Relaxed surfaces of Ag5Ga6O12 (P21/m)

Miller indices refer to the conventional cell with roughly a = 5.1 Å, b = 5.9 Å, c = 18.5 Å, beta = 90.1°. A slab's termination, or an adsorbate's site, needn't be the most stable one. Unless it was free, the lattice is the bulk crystal's, which may come from another functional.

A (10-1) slab (30 Ag, 36 Ga and 72 O atoms), relaxed in r2SCAN with the first 46 atoms held:
138
Lattice="5.9456 0 0 0 19.1733 0 0 0 27.9457" pbc="T T F"
O 1.486 4.106 12.153
O 4.459 4.154 12.199
O 4.459 10.478 12.155
O 1.486 10.577 12.223
O 1.486 16.879 12.22
O 4.459 16.917 12.227
Ag 1.486 2.107 12.742
Ga 0.029 5.366 12.739
Ga 2.943 5.366 12.739
Ag 4.459 8.524 12.724
Ag 4.459 2.143 12.772
Ga 0 11.712 12.757
Ga 2.973 11.712 12.757
Ag 1.486 14.9 12.791
Ga 3.002 18.058 12.776
Ga 5.916 18.058 12.776
O 1.486 0.096 13.316
O 1.486 6.506 13.287
O 4.459 6.545 13.295
O 4.459 12.846 13.291
O 4.459 0.144 13.362
O 1.486 12.945 13.36
O 2.993 4.824 14.674
O 5.926 4.824 14.674
O 0.019 11.2 14.708
O 2.953 11.2 14.708
O 0.001 17.597 14.714
O 2.971 17.597 14.714
Ag 0 2.833 15.234
Ag 2.973 2.833 15.234
Ga 4.459 6.029 15.224
Ga 1.486 6.053 15.167
Ag 0.026 9.229 15.218
Ag 2.946 9.229 15.218
Ga 4.459 12.446 15.171
Ag 2.999 15.611 15.249
Ag 5.919 15.611 15.249
Ga 1.486 18.811 15.243
Ga 1.486 12.394 15.297
Ga 4.459 18.787 15.301
O 0.02 0.842 15.793
O 2.953 0.842 15.793
O 2.974 7.243 15.754
O 5.944 7.243 15.754
O 2.992 13.64 15.759
O 5.926 13.64 15.759
O 1.486 9.459 7.088
O 4.459 15.742 7.092
O 1.486 2.638 7.26
O 4.459 2.741 7.253
O 4.459 9.023 7.317
O 1.486 15.476 7.32
Ag 1.486 0.653 7.749
Ag 4.459 0.744 7.828
Ag 4.459 7.071 7.849
Ga 2.992 16.502 7.849
Ga 5.927 16.502 7.849
Ga 0.026 3.724 7.879
Ga 2.947 3.724 7.879
Ga 2.997 10.152 7.851
Ga 5.922 10.152 7.851
Ag 1.486 13.529 7.956
O 1.486 17.813 8.243
O 1.486 4.965 8.265
O 4.459 5.042 8.292
O 4.459 11.375 8.253
O 1.486 11.566 8.439
O 4.459 17.941 8.407
O 2.993 3.384 9.795
O 5.925 3.384 9.795
O 0.024 9.783 9.785
O 2.949 9.783 9.785
O 2.979 16.181 9.781
O 5.939 16.181 9.781
Ga 1.486 4.632 10.209
Ga 4.459 11.033 10.202
Ag 0.004 1.389 10.303
Ag 2.969 1.389 10.303
Ga 4.459 4.617 10.266
Ag 0.021 7.807 10.283
Ag 2.951 7.807 10.283
Ga 1.486 10.993 10.341
Ag 3 14.192 10.314
Ag 5.918 14.192 10.314
Ga 1.486 17.384 10.275
Ga 4.459 17.391 10.335
O 0.004 5.816 10.783
O 2.969 5.816 10.783
O 3.008 12.22 10.804
O 5.91 12.22 10.804
O 0.034 18.581 10.833
O 2.939 18.581 10.833
O 1.486 5.555 17.136
O 4.459 11.929 17.134
O 4.459 5.602 17.181
O 1.486 11.994 17.207
O 1.486 18.334 17.199
O 4.459 18.342 17.212
Ga 3 0.309 17.732
Ga 5.919 0.309 17.732
Ag 1.486 3.564 17.692
Ag 4.459 3.605 17.711
Ga 0.03 6.797 17.693
Ga 2.943 6.797 17.693
Ag 4.459 9.97 17.655
Ga 2.975 13.136 17.7
Ga 5.943 13.136 17.7
Ag 1.486 16.353 17.704
O 1.486 7.978 18.148
O 1.486 1.545 18.212
O 4.459 1.595 18.228
O 4.459 7.982 18.18
O 4.459 14.311 18.163
O 1.486 14.382 18.219
O 2.981 6.362 19.742
O 5.938 6.362 19.742
O 0.014 12.744 19.786
O 2.959 12.744 19.786
O 2.978 19.131 19.773
O 5.941 19.131 19.773
Ga 1.486 7.748 20.016
Ga 4.459 14.115 20.025
Ga 1.486 1.293 20.112
Ga 4.459 1.305 20.122
Ga 4.459 7.687 20.084
Ga 1.486 14.068 20.108
Ag 0.002 4.33 20.237
Ag 2.971 4.33 20.237
Ag 0.006 10.72 20.193
Ag 2.966 10.72 20.193
Ag 2.98 17.092 20.214
Ag 5.939 17.092 20.214
O 0.005 2.303 20.74
O 2.968 2.303 20.74
O 2.977 8.714 20.684
O 5.942 8.714 20.684
O 2.975 15.093 20.709
O 5.943 15.093 20.709

A (10-2) slab (30 Ag, 36 Ga and 72 O atoms), relaxed in r2SCAN with the first 58 atoms held:
138
Lattice="5.9456 0 0 0 21.1773 0 0 0 28.5655" pbc="T T F"
O 1.486 11.897 11.43
Ag 0 2.536 11.684
Ag 2.973 2.536 11.684
Ga 0 13.124 11.684
Ga 2.973 13.124 11.684
O 4.459 14.352 11.938
O 1.486 14.464 11.981
O 0.001 19.304 12.21
O 2.971 19.304 12.21
Ag 4.459 10.017 12.397
Ga 1.486 20.608 12.441
Ga 4.459 20.598 12.502
O 0.02 0.731 12.693
O 2.953 0.731 12.693
O 1.486 5.589 12.875
O 4.459 5.645 12.909
Ga 0.029 6.95 13.15
Ga 2.943 6.95 13.15
Ag 2.999 17.498 13.195
Ag 5.919 17.498 13.195
O 1.486 8.187 13.417
O 4.459 8.226 13.415
O 0.019 13.083 13.701
O 2.953 13.083 13.701
Ag 1.486 3.783 13.916
Ag 4.459 3.824 13.937
Ga 4.459 14.403 13.859
Ga 1.486 14.382 13.993
O 2.992 15.701 14.152
O 5.926 15.701 14.152
O 1.486 20.558 14.437
O 4.459 20.597 14.435
Ga 3.002 0.657 14.702
Ga 5.916 0.657 14.702
Ag 0.026 11.286 14.657
Ag 2.946 11.286 14.657
O 1.486 1.962 14.944
O 4.459 2.019 14.977
O 2.993 6.876 15.159
O 5.926 6.876 15.159
Ga 1.486 8.186 15.35
Ga 4.459 8.176 15.412
Ag 1.486 18.767 15.455
O 2.974 9.48 15.642
O 5.944 9.48 15.642
O 4.459 14.32 15.871
O 1.486 14.432 15.914
Ag 0 5.071 16.168
Ag 2.973 5.071 16.168
Ga 0 15.66 16.168
Ga 2.973 15.66 16.168
O 4.459 16.888 16.422
O 1.486 17 16.465
O 0.001 0.662 16.694
O 2.971 0.662 16.694
Ga 1.486 1.966 16.925
Ag 4.459 12.553 16.881
Ga 4.459 1.957 16.986
Ag 2.977 0.116 7.506
Ag 5.942 0.116 7.506
O 0.003 16.755 7.728
O 2.97 16.755 7.728
Ga 1.486 17.886 8.09
O 0.008 19.244 8.11
O 2.965 19.244 8.11
Ga 4.459 17.846 8.167
O 4.459 3.078 8.347
O 1.486 3.074 8.364
Ag 2.981 14.93 8.684
Ag 5.938 14.93 8.684
Ga 2.975 4.301 8.776
Ga 5.943 4.301 8.776
O 1.486 5.544 8.889
O 4.459 5.55 8.89
O 0.002 10.579 9.137
O 2.971 10.579 9.137
Ag 1.486 1.339 9.468
Ag 4.459 1.357 9.466
Ga 4.459 11.703 9.51
O 2.992 13.066 9.543
O 5.926 13.066 9.543
Ga 1.486 11.687 9.578
O 1.486 18.055 10.014
O 4.459 18.069 10.04
Ag 0.006 8.759 10.097
Ag 2.967 8.759 10.097
Ga 3 19.316 10.216
Ga 5.918 19.316 10.216
O 1.486 20.63 10.421
O 4.459 20.678 10.452
O 2.98 4.339 10.733
O 5.939 4.339 10.733
Ga 1.486 5.668 10.852
Ga 4.459 5.681 10.861
Ag 1.486 16.238 10.998
O 0.003 6.955 11.125
O 2.97 6.955 11.125
O 4.459 11.807 11.429
O 0.019 3.255 17.113
O 2.954 3.255 17.113
O 1.486 8.108 17.386
O 4.459 8.176 17.41
Ga 0.036 9.472 17.673
Ga 2.937 9.472 17.673
Ag 2.992 20.016 17.653
Ag 5.926 20.016 17.653
O 1.486 10.757 17.755
O 4.459 10.762 17.793
O 0.038 15.586 18.187
O 2.935 15.586 18.187
Ga 4.459 16.897 18.354
Ag 1.486 6.334 18.472
Ag 4.459 6.407 18.483
Ga 1.486 16.889 18.497
O 2.996 18.207 18.608
O 5.923 18.207 18.608
O 1.486 1.998 18.956
O 4.459 2.08 18.962
Ga 2.998 3.377 19.056
Ga 5.92 3.377 19.056
Ag 0.058 13.75 19.098
Ag 2.914 13.75 19.098
O 1.486 4.482 19.425
O 4.459 4.577 19.404
O 2.979 9.542 19.648
O 5.94 9.542 19.648
Ga 1.486 10.817 19.674
Ga 4.459 10.783 19.753
Ag 1.486 0.122 19.851
O 2.976 12.011 20.124
O 5.942 12.011 20.124
O 4.459 16.807 20.347
O 1.486 17.013 20.477
Ga 0.019 18.302 20.57
Ga 2.953 18.302 20.57
O 1.486 19.523 20.823
Ag 4.459 14.847 21.06
O 4.459 19.164 21.164
